Relaxed structures from a DFT study of these cases:
- bis(tert-butylimido)bis(dimethylamido)molybdenum adsorbed on a full inhibitor layer of (dimethylamino)trimethylsilane (bound by SiMe3(NMe2) + H* → SiC3H9* + C2H7N; 2.7 per nm²) on amorphous Al2O3 with 7.2 OH per nm²
- the reaction O-[C3H9Si]* + Mo(NtBu)2(NMe2)2 → O-Mo(NtBu)2(NMe2)* + [C3H9Si]NMe2 (Mo(NtBu)2(NMe2)2 = bis(tert-butylimido)bis(dimethylamido)molybdenum) at a full inhibitor layer of (dimethylamino)trimethylsilane (bound by SiMe3(NMe2) + H* → SiC3H9* + C2H7N; 2.7 per nm²) on amorphous Al2O3 with 7.2 OH per nm²
- the reaction O-H* + Mo(NtBu)2(NMe2)2 → O-Mo(NtBu)2(NMe2)* + HNMe2 (Mo(NtBu)2(NMe2)2 = bis(tert-butylimido)bis(dimethylamido)molybdenum) at a full inhibitor layer of (dimethylamino)trimethylsilane (bound by SiMe3(NMe2) + H* → SiC3H9* + C2H7N; 2.7 per nm²) on amorphous Al2O3 with 7.2 OH per nm²
- bis(tert-butylimido)bis(dimethylamido)molybdenum adsorbed on a full inhibitor layer of (dimethylamino)trimethylsilane (bound by SiMe3(NMe2) + H* → SiC3H9* + C2H7N; 2.7 per nm²), less one molecule per cell, on amorphous Al2O3 with 7.2 OH per nm²
- the reaction O-H* + Mo(NtBu)2(NMe2)2 → O-Mo(NtBu)2(NMe2)* + HNMe2 (Mo(NtBu)2(NMe2)2 = bis(tert-butylimido)bis(dimethylamido)molybdenum) at a full inhibitor layer of (dimethylamino)trimethylsilane (bound by SiMe3(NMe2) + H* → SiC3H9* + C2H7N; 2.7 per nm²), less one molecule per cell, on amorphous Al2O3 with 7.2 OH per nm²
- the reaction O-[C3H9Si]* + Mo(NtBu)2(NMe2)2 → O-Mo(NtBu)2(NMe2)* + [C3H9Si]NMe2 (Mo(NtBu)2(NMe2)2 = bis(tert-butylimido)bis(dimethylamido)molybdenum) at a full inhibitor layer of (dimethylamino)trimethylsilane (bound by SiMe3(NMe2) + H* → SiC3H9* + C2H7N; 2.7 per nm²), less one molecule per cell, on amorphous Al2O3 with 7.2 OH per nm²

They can include metastable forms and reference structures, such as a clean host or a free molecule. Learned potentials proposed many of the starting structures, and made any amorphous part.

A slab (Al36C19H61MoN3O61Si3), relaxed in r2SCAN+rVV10 with the first 52 atoms held:
184
Lattice="10.3634 0 0 -0.0736 10.699 0 0 0 35" pbc="T T F"
H 0.559 4.656 6
H 9.607 0.713 6.199
H 5.632 10.403 6.731
O 0.467 5.129 6.829
O 9.748 10.666 6.761
H 9.216 6.821 7.071
O 5.081 10.394 7.52
H 5.85 3.325 7.611
H 1.074 0.032 7.696
O 8.667 6.339 7.703
O 9.895 2.857 7.856
O 7.309 9.059 7.923
O 7.394 1.112 8.008
O 5.21 2.731 8.013
O 2.407 3.369 8.13
Al 9.449 4.684 8.081
Al 1.776 5.05 8.104
O 2.843 6.349 8.106
Al 8.641 10.293 8.097
O 1.708 0.529 8.281
Al 1.059 2.227 8.485
Al 5.694 1.061 8.626
O 7.882 4.029 8.639
O 9.609 8.793 8.656
Al 8.473 2.212 8.85
Al 5.698 9.097 8.78
Al 8.071 7.672 8.858
O 3.776 9.044 9.201
Al 3.864 3.176 9.336
O 0.419 4.942 9.326
O 9.387 0.712 9.424
Al 3.141 7.388 9.432
O 4.031 1.361 9.509
O 6.329 7.542 9.528
Al 2.936 10.63 9.5
O 5.972 10.427 9.972
Al 6.879 4.149 10.114
O 0.801 2.328 10.245
O 5.134 4.168 10.174
Al 10.305 8.272 10.16
O 1.593 7.613 10.329
O 9.011 7.104 10.36
O 7.605 2.534 10.503
O 2.728 4.054 10.619
Al 0.226 0.58 10.739
O 4.096 6.629 10.674
Al 0.954 4.024 10.781
O 1.936 10.629 10.955
O 7.274 5.504 11.122
Al 5.875 6.843 11.183
O 9.971 9.604 11.252
Al 4.009 4.947 11.604
Al 8.887 5.915 11.703
Al 5.9 10.139 11.661
O 10.032 4.495 11.949
Al 8.011 1.823 12.094
Al 1.989 7.27 12.068
O 9.748 1.342 12.203
O 6.346 8.464 12.208
O 2.422 5.618 12.514
O 4.379 10.55 12.524
O 6.925 0.548 12.586
O 5.228 5.962 12.593
O 0.291 7.448 12.682
Al 2.555 10.373 12.713
O 4.537 3.6 12.801
Al 10.07 9.155 12.916
O 2.717 8.54 13.062
O 2.31 1.513 13.188
O 7.699 3.184 13.162
Al 0.54 1.343 13.546
O 8.592 5.912 13.494
O 0.822 10.312 13.585
Al 3.541 2.568 13.766
Al 6.076 3.311 13.829
Al 9.516 4.231 13.814
Al 7.045 8.566 13.915
O 8.794 8.591 13.917
Al 5.21 0.194 14.128
Al 2.181 5.371 14.243
Al 5.13 6.119 14.29
Al 9.938 6.994 14.408
O 5.047 1.908 14.497
O 0.004 2.681 14.52
O 0.478 5.399 14.484
O 3.462 6.497 14.734
O 2.576 3.696 14.787
O 6.468 7.143 14.774
O 6.045 4.715 14.894
Al 2.873 8.275 14.941
O 6.351 9.892 14.886
O 3.554 10.142 14.877
H 1.703 3.317 15.049
Al 7.616 5.698 15.112
O 1.047 7.92 15.2
O 8.579 4.23 15.405
O 8.141 1.292 15.6
H 3.475 10.338 15.828
Al 9.114 2.636 15.944
O 8.857 6.818 15.904
H 0.594 10.146 16.116
H 0.92 8.005 16.156
H 8.574 7.686 16.281
Al 7.248 10.665 16.324
O 3.352 8.293 16.621
H 3.395 5.129 16.874
O 8.346 9.406 16.859
H 5.138 5.309 17.006
H 0.594 5.639 17.026
H 6.341 7.861 17.03
C 0.636 10.361 17.186
H 0.664 0.747 17.305
H 3.933 2.325 17.469
O 9.864 2.724 17.482
H 1.736 4.398 17.547
C 4.184 5.567 17.473
O 6.184 0.458 17.551
H 1.594 10.011 17.581
H 2.193 2.05 17.716
H 8.154 5.473 17.834
Si 4.071 7.415 17.803
C 0.946 5.069 17.888
C 5.864 7.853 18.01
Si 9.475 9.656 18.03
C 3.163 2.131 18.224
H 10.204 7.258 18.277
H 4.185 5.047 18.433
H 6.059 8.812 18.484
Si 9.97 3.958 18.551
H 1.389 5.743 18.62
H 6.357 7.077 18.603
H 7.5 4.064 18.703
C 8.307 4.803 18.681
H 3.133 3.01 18.886
C 9.763 8.036 18.897
N 3.454 0.914 18.963
H 8.688 1.12 18.956
H 8.791 7.661 19.23
H 2.058 7.77 19.221
C 8.919 0.125 19.34
Mo 5.398 0.802 19.259
C 3.135 7.737 19.383
H 1.453 0.667 19.526
H 8.23 5.412 19.585
H 0.027 8.168 19.782
H 3.448 8.708 19.769
H 7.943 10.403 19.79
C 2.452 0.644 19.974
N 5.734 2.394 19.957
H 5.981 5.071 20.041
H 9.66 0.239 20.137
H 3.342 6.984 20.149
H 1.209 3.106 20.229
C 0.156 3.388 20.242
H 2.542 10.367 20.424
H 4.321 4.672 20.516
N 5.461 10.303 20.532
H 9.946 2.545 20.627
H 2.465 1.394 20.777
C 5.365 4.648 20.833
H 5.543 7.617 20.754
H 7.201 8.232 20.779
H 0.049 4.217 20.949
H 7.891 3.657 21.013
C 5.779 3.21 21.159
C 6.276 8.154 21.352
C 7.204 3.202 21.721
H 5.463 5.273 21.724
C 5.756 9.544 21.73
H 3.768 2.779 21.841
H 7.538 2.182 21.909
H 3.716 8.835 21.987
H 7.728 10.419 21.999
C 4.793 2.674 22.204
H 6.479 7.574 22.257
H 4.975 1.622 22.405
C 4.464 9.396 22.547
C 6.821 10.248 22.58
H 7.247 3.765 22.657
H 4.049 10.372 22.801
H 6.539 0.505 22.957
H 4.883 3.237 23.137
H 7.074 9.616 23.435
H 4.676 8.855 23.472

A slab (Al36C21H68MoN4O61Si3), relaxed in r2SCAN+rVV10 with the first 52 atoms held:
194
Lattice="10.3634 0 0 -0.0736 10.699 0 0 0 35" pbc="T T F"
H 0.559 4.656 6
H 9.607 0.713 6.199
H 5.632 10.403 6.731
O 0.467 5.129 6.829
O 9.748 10.666 6.761
H 9.216 6.821 7.071
O 5.081 10.394 7.52
H 5.85 3.325 7.611
H 1.074 0.032 7.696
O 8.667 6.339 7.703
O 9.895 2.857 7.856
O 7.309 9.059 7.923
O 7.394 1.112 8.008
O 5.21 2.731 8.013
O 2.407 3.369 8.13
Al 9.449 4.684 8.081
Al 1.776 5.05 8.104
O 2.843 6.349 8.106
Al 8.641 10.293 8.097
O 1.708 0.529 8.281
Al 1.059 2.227 8.485
Al 5.694 1.061 8.626
O 7.882 4.029 8.639
O 9.609 8.793 8.656
Al 8.473 2.212 8.85
Al 5.698 9.097 8.78
Al 8.071 7.672 8.858
O 3.776 9.044 9.201
Al 3.864 3.176 9.336
O 0.419 4.942 9.326
O 9.387 0.712 9.424
Al 3.141 7.388 9.432
O 4.031 1.361 9.509
O 6.329 7.542 9.528
Al 2.936 10.63 9.5
O 5.972 10.427 9.972
Al 6.879 4.149 10.114
O 0.801 2.328 10.245
O 5.134 4.168 10.174
Al 10.305 8.272 10.16
O 1.593 7.613 10.329
O 9.011 7.104 10.36
O 7.605 2.534 10.503
O 2.728 4.054 10.619
Al 0.226 0.58 10.739
O 4.096 6.629 10.674
Al 0.954 4.024 10.781
O 1.936 10.629 10.955
O 7.274 5.504 11.122
Al 5.875 6.843 11.183
O 9.971 9.604 11.252
Al 4.009 4.947 11.604
Al 5.883 10.125 11.641
Al 8.894 5.916 11.691
O 10.037 4.523 11.93
Al 8.016 1.82 12.087
Al 1.995 7.277 12.078
O 9.731 1.303 12.242
O 6.371 8.458 12.194
O 4.389 10.527 12.507
O 6.873 0.571 12.578
O 2.485 5.662 12.555
O 5.235 5.965 12.616
O 0.269 7.421 12.647
O 4.544 3.547 12.733
Al 2.549 10.405 12.704
Al 10.097 9.124 12.895
O 2.716 8.547 13.075
O 7.664 3.136 13.184
O 2.326 1.415 13.344
O 8.599 5.876 13.498
O 0.856 10.231 13.571
Al 0.371 1.207 13.765
Al 3.511 2.593 13.807
Al 6.025 3.334 13.767
Al 9.636 4.285 13.797
Al 7.071 8.522 13.874
O 8.819 8.589 13.939
Al 5.359 0.247 14.037
O 0.364 2.925 14.273
Al 2.261 5.379 14.294
Al 5.13 6.148 14.317
Al 9.951 7.002 14.406
O 5.086 1.92 14.496
O 0.529 5.48 14.461
H 1.283 3.272 14.558
O 2.698 3.786 14.766
O 6.5 7.143 14.778
O 6.633 10.016 14.793
O 6.042 4.711 14.908
O 3.498 6.591 14.864
O 3.865 9.997 14.912
Al 2.831 8.336 14.95
O 9.416 0.994 15.092
Al 7.641 5.596 15.077
O 0.982 7.992 15.171
O 8.656 4.078 15.382
H 3.765 10.249 15.841
Al 8.019 10.668 15.758
O 8.852 6.704 15.892
H 0.87 8.127 16.122
H 1.516 1.811 16.244
Al 9.031 2.502 16.151
H 8.535 7.563 16.238
O 7.568 1.458 16.632
H 3.259 1.925 16.573
H 0.439 4.778 16.582
O 2.916 8.509 16.728
O 8.441 9.318 16.762
C 2.265 1.914 17.025
H 1.792 5.778 17.148
H 6.084 7.818 17.159
H 4.224 4.247 17.26
H 5.058 6.379 17.266
C 1.115 4.956 17.409
H 6.314 3.577 17.491
H 2.182 1.027 17.645
H 7.44 1.668 17.64
O 9.797 2.682 17.717
H 0.952 9.858 17.68
H 7.906 4.276 17.818
C 5.339 7.305 17.771
H 5.187 10.515 17.815
H 0.218 7.291 17.938
Si 2.063 3.494 18.009
H 0.082 0.586 18.148
Si 3.846 8.405 18.052
H 0.49 5.298 18.234
C 7.039 3.798 18.281
C 3.802 4.11 18.262
Si 9.064 9.176 18.275
H 9.026 6.64 18.417
C 0.206 10.24 18.385
C 4.455 10.113 18.525
H 3.698 0.118 18.585
C 9.716 7.467 18.576
H 5.809 7.024 18.718
H 4.442 3.403 18.782
H 3.862 5.069 18.777
N 7.441 2.579 18.995
H 6.589 4.528 18.962
H 6.846 8.931 19.248
H 2.352 6.821 19.253
H 5.517 1.819 19.383
H 0.632 10.184 19.387
C 2.866 7.748 19.508
C 7.713 9.544 19.493
H 4.94 10.1 19.504
H 7.417 10.591 19.452
H 10.081 7.421 19.606
H 1.854 1.048 19.683
Mo 9.4 2.846 19.667
N 1.435 3.126 19.692
H 2.109 8.464 19.837
C 6.394 2.189 19.924
H 7.897 6.673 20.117
C 2.142 1.941 20.225
H 3.228 2.07 20.16
H 1.324 5.169 20.258
H 3.528 7.545 20.355
H 8.004 9.306 20.516
H 6.74 1.394 20.579
H 6.068 3.031 20.555
C 1.762 4.239 20.611
N 9.028 4.293 20.605
H 2.846 4.366 20.709
H 6.593 5.633 20.705
N 9.529 1.523 20.821
C 7.496 6.173 20.993
H 1.883 1.806 21.271
H 10.226 6.561 21.449
H 9.786 9.557 21.41
H 1.349 4.02 21.595
C 8.52 5.208 21.611
H 7.215 6.932 21.728
H 0.952 10.401 21.674
H 7.643 0.032 22.005
C 9.634 0.907 22.133
C -0.06 10.264 22.056
C 9.678 6.015 22.216
H 7.009 3.829 22.332
C 8.216 0.67 22.676
C 7.804 4.453 22.74
H 0.013 5.361 22.739
H 7.69 1.616 22.794
H 9.281 6.735 22.935
H 1.103 1.739 23
H 10.106 2.862 22.962
C 0.023 1.823 23.117
H 0.013 9.827 23.056
H 8.486 3.821 23.304
H 7.356 5.172 23.431
H 8.278 0.179 23.65
H 10.147 1.542 24.146

A slab (Al36C16H53MoN3O61Si2), relaxed in r2SCAN+rVV10 with the first 52 atoms held:
172
Lattice="10.3634 0 0 -0.0736 10.699 0 0 0 35" pbc="T T F"
H 0.559 4.656 6
H 9.607 0.713 6.199
H 5.632 10.403 6.731
O 0.467 5.129 6.829
O 9.748 10.666 6.761
H 9.216 6.821 7.071
O 5.081 10.394 7.52
H 5.85 3.325 7.611
H 1.074 0.032 7.696
O 8.667 6.339 7.703
O 9.895 2.857 7.856
O 7.309 9.059 7.923
O 7.394 1.112 8.008
O 5.21 2.731 8.013
O 2.407 3.369 8.13
Al 9.449 4.684 8.081
Al 1.776 5.05 8.104
O 2.843 6.349 8.106
Al 8.641 10.293 8.097
O 1.708 0.529 8.281
Al 1.059 2.227 8.485
Al 5.694 1.061 8.626
O 7.882 4.029 8.639
O 9.609 8.793 8.656
Al 8.473 2.212 8.85
Al 5.698 9.097 8.78
Al 8.071 7.672 8.858
O 3.776 9.044 9.201
Al 3.864 3.176 9.336
O 0.419 4.942 9.326
O 9.387 0.712 9.424
Al 3.141 7.388 9.432
O 4.031 1.361 9.509
O 6.329 7.542 9.528
Al 2.936 10.63 9.5
O 5.972 10.427 9.972
Al 6.879 4.149 10.114
O 0.801 2.328 10.245
O 5.134 4.168 10.174
Al 10.305 8.272 10.16
O 1.593 7.613 10.329
O 9.011 7.104 10.36
O 7.605 2.534 10.503
O 2.728 4.054 10.619
Al 0.226 0.58 10.739
O 4.096 6.629 10.674
Al 0.954 4.024 10.781
O 1.936 10.629 10.955
O 7.274 5.504 11.122
Al 5.875 6.843 11.183
O 9.971 9.604 11.252
Al 4.009 4.947 11.604
Al 5.867 10.124 11.639
Al 8.896 5.911 11.697
O 10.072 4.532 11.967
Al 7.999 1.815 12.093
Al 2.005 7.283 12.081
O 9.728 1.326 12.219
O 6.354 8.458 12.184
O 4.375 10.554 12.502
O 6.871 0.544 12.586
O 2.475 5.652 12.563
O 5.239 5.962 12.606
O 0.298 7.444 12.675
Al 2.538 10.408 12.703
O 4.48 3.599 12.805
Al 10.106 9.145 12.899
O 2.75 8.541 13.077
O 7.577 3.113 13.165
O 2.283 1.454 13.305
O 8.635 5.917 13.495
O 0.875 10.252 13.55
Al 0.359 1.243 13.748
Al 3.493 2.559 13.803
Al 5.996 3.347 13.808
Al 9.71 4.333 13.854
Al 7.075 8.535 13.852
O 8.82 8.615 13.929
Al 5.356 0.247 14.035
Al 2.259 5.398 14.298
Al 5.141 6.156 14.304
Al 9.963 7.044 14.433
O 5.046 1.917 14.502
O 0.243 2.894 14.464
O 0.558 5.518 14.553
O 2.583 3.723 14.813
O 6.501 7.159 14.751
O 6.606 9.998 14.8
H 1.608 3.348 14.853
O 6.022 4.733 14.924
O 3.507 6.552 14.853
O 3.831 10.033 14.901
O 9.396 0.896 14.982
Al 2.864 8.331 14.954
Al 7.64 5.631 15.064
O 1.02 8.035 15.186
O 8.604 4.14 15.328
Al 8.026 10.658 15.705
H 3.778 10.247 15.844
Al 9.201 2.545 15.885
O 8.844 6.747 15.892
H 0.91 8.117 16.145
H 8.538 7.6 16.262
O 7.627 1.53 16.475
H 0.894 10.374 16.603
O 3.083 8.418 16.713
O 8.521 9.356 16.73
H 6.213 7.52 17.081
H 5.482 10.369 17.342
H 7.354 1.649 17.405
O 9.862 2.847 17.491
H 5.112 6.191 17.503
H 0.772 7.345 17.693
C 0.623 10.488 17.658
H 0.476 0.842 17.835
H 7.14 4.086 17.833
C 5.482 7.174 17.814
Si 4.08 8.405 17.991
Si 9.556 9.338 18.014
H 5.646 3.199 18.145
C 4.833 10.118 18.187
H 1.497 10.21 18.246
H 4.137 0.194 18.271
H 9.591 6.822 18.339
C 10.297 7.651 18.323
C 6.553 3.599 18.618
H 6 7.045 18.768
H 5.454 10.172 19.084
N 7.318 2.523 19.248
Mo 9.261 2.99 19.284
H 6.264 4.368 19.347
H 0.364 7.741 19.323
H 8.175 0.083 19.358
H 7.59 9.094 19.417
H 2.731 6.977 19.509
C 8.458 9.757 19.459
C 3.186 7.969 19.573
H 2.401 8.681 19.83
H 5.607 1.571 20.006
N 9.229 4.587 20.032
H 8.43 7.115 20.045
H 2.025 0.537 20.241
N 10.021 1.867 20.396
C 6.571 1.956 20.358
H 3.901 7.952 20.401
H 8.918 9.652 20.441
H 0.652 10.088 20.588
H 7.139 6.136 20.748
H 0.561 6.545 20.741
H 7.126 1.142 20.822
C 8.133 6.553 20.924
C 1.331 0.191 21.008
H 6.363 2.715 21.125
H 1.983 2.868 21.247
C 9.127 5.423 21.214
C 0.451 1.349 21.491
C 0.138 5.995 21.577
H 0.831 5.196 21.834
H 8.074 7.238 21.775
H 1.836 10.484 21.842
C 1.369 2.445 22.043
H 9.236 0.05 22.233
H 7.601 4.207 22.159
C 8.585 4.614 22.399
H 0.052 6.67 22.433
H 0.792 3.247 22.497
C 9.871 0.858 22.596
H 9.247 3.786 22.641
H 2.027 2.023 22.806
H 9.228 1.668 22.942
H 8.488 5.253 23.28
H 0.088 0.486 23.444

A slab (Al36C18H60MoN4O61Si2), relaxed in r2SCAN+rVV10 with the first 52 atoms held:
182
Lattice="10.3634 0 0 -0.0736 10.699 0 0 0 32.5" pbc="T T F"
H 0.559 4.656 6
H 9.607 0.713 6.199
H 5.632 10.403 6.731
O 0.467 5.129 6.829
O 9.748 10.666 6.761
H 9.216 6.821 7.071
O 5.081 10.394 7.52
H 5.85 3.325 7.611
H 1.074 0.032 7.696
O 8.667 6.339 7.703
O 9.895 2.857 7.856
O 7.309 9.059 7.923
O 7.394 1.112 8.008
O 5.21 2.731 8.013
O 2.407 3.369 8.13
Al 9.449 4.684 8.081
Al 1.776 5.05 8.104
O 2.843 6.349 8.106
Al 8.641 10.293 8.097
O 1.708 0.529 8.281
Al 1.059 2.227 8.485
Al 5.694 1.061 8.626
O 7.882 4.029 8.639
O 9.609 8.793 8.656
Al 8.473 2.212 8.85
Al 5.698 9.097 8.78
Al 8.071 7.672 8.858
O 3.776 9.044 9.201
Al 3.864 3.176 9.336
O 0.419 4.942 9.326
O 9.387 0.712 9.424
Al 3.141 7.388 9.432
O 4.031 1.361 9.509
O 6.329 7.542 9.528
Al 2.936 10.63 9.5
O 5.972 10.427 9.972
Al 6.879 4.149 10.114
O 0.801 2.328 10.245
O 5.134 4.168 10.174
Al 10.305 8.272 10.16
O 1.593 7.613 10.329
O 9.011 7.104 10.36
O 7.605 2.534 10.503
O 2.728 4.054 10.619
Al 0.226 0.58 10.739
O 4.096 6.629 10.674
Al 0.954 4.024 10.781
O 1.936 10.629 10.955
O 7.274 5.504 11.122
Al 5.875 6.843 11.183
O 9.971 9.604 11.252
Al 4.009 4.947 11.604
Al 5.877 10.12 11.642
Al 8.893 5.924 11.7
O 10.061 4.546 11.947
Al 8.008 1.813 12.091
Al 1.996 7.276 12.081
O 9.726 1.304 12.209
O 6.371 8.46 12.209
O 4.383 10.547 12.505
O 6.869 0.555 12.583
O 2.481 5.651 12.567
O 5.237 5.974 12.617
O 0.284 7.433 12.664
Al 2.548 10.396 12.688
O 4.492 3.597 12.797
Al 10.099 9.137 12.901
O 2.748 8.531 13.071
O 7.613 3.124 13.169
O 2.306 1.43 13.308
O 8.621 5.919 13.505
O 0.889 10.233 13.531
Al 0.372 1.217 13.727
Al 3.511 2.544 13.792
Al 6.015 3.351 13.787
Al 9.689 4.326 13.819
Al 7.08 8.539 13.895
Al 5.379 0.237 14.039
O 8.831 8.601 13.961
Al 2.258 5.391 14.301
Al 5.146 6.167 14.319
O 0.225 2.883 14.353
Al 9.959 7.038 14.435
O 5.074 1.918 14.487
O 0.551 5.511 14.52
H 1.621 3.331 14.83
O 2.584 3.707 14.793
O 6.503 7.162 14.809
O 6.655 10.03 14.818
O 6.039 4.732 14.912
O 3.502 6.549 14.877
Al 2.86 8.34 14.944
O 3.918 9.979 14.913
O 9.436 0.843 14.982
Al 7.654 5.619 15.086
O 1 8.025 15.185
O 8.644 4.14 15.354
Al 9.296 2.52 15.823
Al 8.056 10.674 15.773
O 8.861 6.744 15.93
H 3.956 10.048 15.884
H 0.848 8.282 16.104
H 8.543 7.599 16.284
O 7.752 1.59 16.511
O 3.07 8.575 16.7
H 5.575 3.132 16.832
H 5.33 0.788 16.894
H 1.015 5.649 16.866
O 8.424 9.4 16.884
O -0.004 2.676 17.179
H 7.263 1.777 17.334
H 2.409 4.649 17.329
H 2.99 7.809 17.272
C 1.481 5.103 17.689
C 5.007 0.831 17.942
H 3.908 0.904 17.946
C 5.292 3.209 17.886
H 4.21 3.408 17.92
H 10.232 7.229 18.028
H 8.638 5.158 18.077
H 0.883 8.683 18.199
Si 0.313 3.779 18.324
H 5.813 4.059 18.325
H 5.21 10.595 18.425
H 9.98 0.733 18.532
H 1.736 5.82 18.474
Si 8.835 9.232 18.469
N 5.633 1.977 18.601
C -0.004 8.162 18.577
C 9.071 4.57 18.891
H 7.206 7.409 18.885
C 9.311 0.188 19.204
H 8.347 3.799 19.175
H 8.438 0.817 19.391
C 7.435 8.367 19.361
H 6.519 8.964 19.367
H 2.162 2.633 19.551
H 0.208 7.894 19.617
H 9.207 5.236 19.748
C 1.153 2.982 19.793
H 4.687 5.941 19.81
H 3.167 9.489 19.793
H 2.134 0.167 19.898
H 3.197 5.02 20.066
H 9.835 0.056 20.155
H 0.585 2.128 20.163
H 7.703 8.159 20.401
C 2.529 10.063 20.468
Mo 5.601 2 20.626
H 1.243 3.703 20.61
C 3.955 5.628 20.558
H 1.744 9.403 20.847
H 3.479 6.522 20.971
N 4.463 0.761 21.109
N 5.226 3.65 21.082
N 7.284 1.545 21.539
H 6.495 5.932 21.547
H 8.009 3.517 21.552
C 3.343 10.629 21.639
H 9.255 2.265 21.681
C 4.636 4.824 21.672
H 4.653 8.901 21.739
H 6.806 10.195 21.755
H 2.038 1.551 22.03
C 8.237 2.545 21.983
H 8.505 10.646 21.975
C 7.542 0.259 22.157
H 2.826 3.812 22.294
C 5.758 5.657 22.303
C 4.004 9.473 22.405
C 2.513 0.735 22.575
C 3.614 4.421 22.737
H 5.348 6.571 22.741
H 3.239 8.802 22.806
H 1.734 0.094 22.995
H 8.228 2.636 23.079
H 6.259 5.087 23.088
H 7.399 0.31 23.246
H 3.163 5.309 23.188
H 4.603 9.854 23.234
H 3.097 1.158 23.395
H 4.098 3.837 23.522

A slab (Al36C18H60MoN4O61Si2), relaxed in r2SCAN+rVV10 with the first 52 atoms held:
182
Lattice="10.3634 0 0 -0.0736 10.699 0 0 0 32.5" pbc="T T F"
H 0.559 4.656 6
H 9.607 0.713 6.199
H 5.632 10.403 6.731
O 0.467 5.129 6.829
O 9.748 10.666 6.761
H 9.216 6.821 7.071
O 5.081 10.394 7.52
H 5.85 3.325 7.611
H 1.074 0.032 7.696
O 8.667 6.339 7.703
O 9.895 2.857 7.856
O 7.309 9.059 7.923
O 7.394 1.112 8.008
O 5.21 2.731 8.013
O 2.407 3.369 8.13
Al 9.449 4.684 8.081
Al 1.776 5.05 8.104
O 2.843 6.349 8.106
Al 8.641 10.293 8.097
O 1.708 0.529 8.281
Al 1.059 2.227 8.485
Al 5.694 1.061 8.626
O 7.882 4.029 8.639
O 9.609 8.793 8.656
Al 8.473 2.212 8.85
Al 5.698 9.097 8.78
Al 8.071 7.672 8.858
O 3.776 9.044 9.201
Al 3.864 3.176 9.336
O 0.419 4.942 9.326
O 9.387 0.712 9.424
Al 3.141 7.388 9.432
O 4.031 1.361 9.509
O 6.329 7.542 9.528
Al 2.936 10.63 9.5
O 5.972 10.427 9.972
Al 6.879 4.149 10.114
O 0.801 2.328 10.245
O 5.134 4.168 10.174
Al 10.305 8.272 10.16
O 1.593 7.613 10.329
O 9.011 7.104 10.36
O 7.605 2.534 10.503
O 2.728 4.054 10.619
Al 0.226 0.58 10.739
O 4.096 6.629 10.674
Al 0.954 4.024 10.781
O 1.936 10.629 10.955
O 7.274 5.504 11.122
Al 5.875 6.843 11.183
O 9.971 9.604 11.252
Al 4.009 4.947 11.604
Al 5.876 10.119 11.642
Al 8.893 5.926 11.702
O 10.065 4.551 11.951
Al 8.006 1.813 12.091
Al 1.997 7.278 12.083
O 9.724 1.307 12.201
O 6.369 8.458 12.209
O 4.381 10.544 12.505
O 6.868 0.553 12.584
O 2.481 5.653 12.569
O 5.236 5.976 12.618
O 0.286 7.434 12.671
Al 2.546 10.396 12.688
O 4.493 3.597 12.792
Al 10.097 9.136 12.901
O 2.749 8.533 13.076
O 7.61 3.122 13.17
O 2.301 1.432 13.298
O 8.626 5.921 13.509
O 0.885 10.235 13.532
Al 0.365 1.218 13.718
Al 3.51 2.542 13.78
Al 6.013 3.351 13.787
Al 9.697 4.335 13.823
Al 7.079 8.538 13.894
Al 5.374 0.237 14.038
O 8.829 8.6 13.963
O 0.222 2.883 14.344
Al 2.262 5.392 14.302
Al 5.147 6.169 14.32
Al 9.963 7.042 14.448
O 5.07 1.919 14.482
O 0.557 5.515 14.538
H 1.621 3.329 14.82
O 2.583 3.704 14.781
O 6.506 7.161 14.81
O 6.643 10.024 14.818
O 9.402 0.846 14.946
O 6.04 4.733 14.909
O 3.502 6.552 14.88
O 3.911 9.993 14.916
Al 2.86 8.345 14.95
Al 7.656 5.622 15.088
O 1 8.035 15.195
O 8.646 4.143 15.357
Al 9.281 2.512 15.796
Al 8.043 10.675 15.762
O 8.864 6.743 15.941
H 3.947 10.063 15.887
H 0.834 8.332 16.099
H 8.541 7.601 16.285
O 7.723 1.596 16.493
O 3.081 8.593 16.7
H 5.119 1.731 16.922
O 8.438 9.405 16.865
H 1.23 5.475 17.011
O -0.01 2.578 17.142
H 6.277 3.862 17.189
H 7.287 1.806 17.335
H 2.612 4.396 17.302
H 2.957 7.858 17.302
C 1.719 4.835 17.752
C 4.837 1.715 17.982
H 3.798 2.075 18.039
H 4.844 4.36 18.105
H 0.125 7.449 18.111
C 5.836 3.893 18.193
H 8.946 5.059 18.247
H 0.881 9.056 18.236
H 4.86 0.688 18.347
Si 0.498 3.536 18.342
Si 8.763 9.2 18.465
H 2.033 5.469 18.588
C 0.087 8.412 18.63
H 7.478 7.078 18.696
H 9.37 0.891 18.773
N 5.752 2.55 18.76
H 6.461 4.537 18.816
C 9.401 4.466 19.046
H 6.468 8.482 19.07
H 1.313 1.407 19.249
C 7.469 8.057 19.185
C 8.803 0.144 19.334
H 8.652 3.77 19.435
H 7.781 0.519 19.454
C 1.302 2.429 19.633
H 0.327 8.216 19.68
H 2.331 2.71 19.868
H 9.683 5.151 19.85
H 3.898 6.022 19.939
H 2.74 10.643 20.029
H 4.012 9.411 20.062
H 9.246 0.067 20.329
H 7.642 7.891 20.252
H 0.741 2.419 20.573
C 3.29 9.957 20.673
Mo 5.675 2.512 20.772
H 5.356 6.446 20.845
C 4.29 6.231 20.936
H 2.1 4.62 21.014
H 2.584 9.24 21.1
N 5.011 0.941 21.184
N 4.739 3.893 21.306
H 3.789 7.118 21.33
H 7.535 4.743 21.54
N 7.411 2.646 21.697
C 4.075 0.028 21.793
H 9.057 3.931 21.922
C 4.055 5.031 21.863
H 2.494 1.483 22.017
C 2.553 4.767 21.994
H 7.616 0.6 22.117
C 7.974 3.92 22.103
H 5.54 9.22 22.063
H 9.123 1.535 22.201
C 8.045 1.555 22.412
H 2.067 5.621 22.474
C 3.059 0.791 22.642
H 2.369 3.877 22.597
C 4.803 9.753 22.667
H 2.362 0.097 23.119
H 4.135 9.02 23.127
H 7.811 4.099 23.176
C 4.649 5.323 23.247
H 5.716 5.532 23.168
H 3.57 1.365 23.419
H 7.926 1.676 23.499
H 5.325 10.294 23.458
H 4.156 6.191 23.691
H 4.511 4.464 23.907
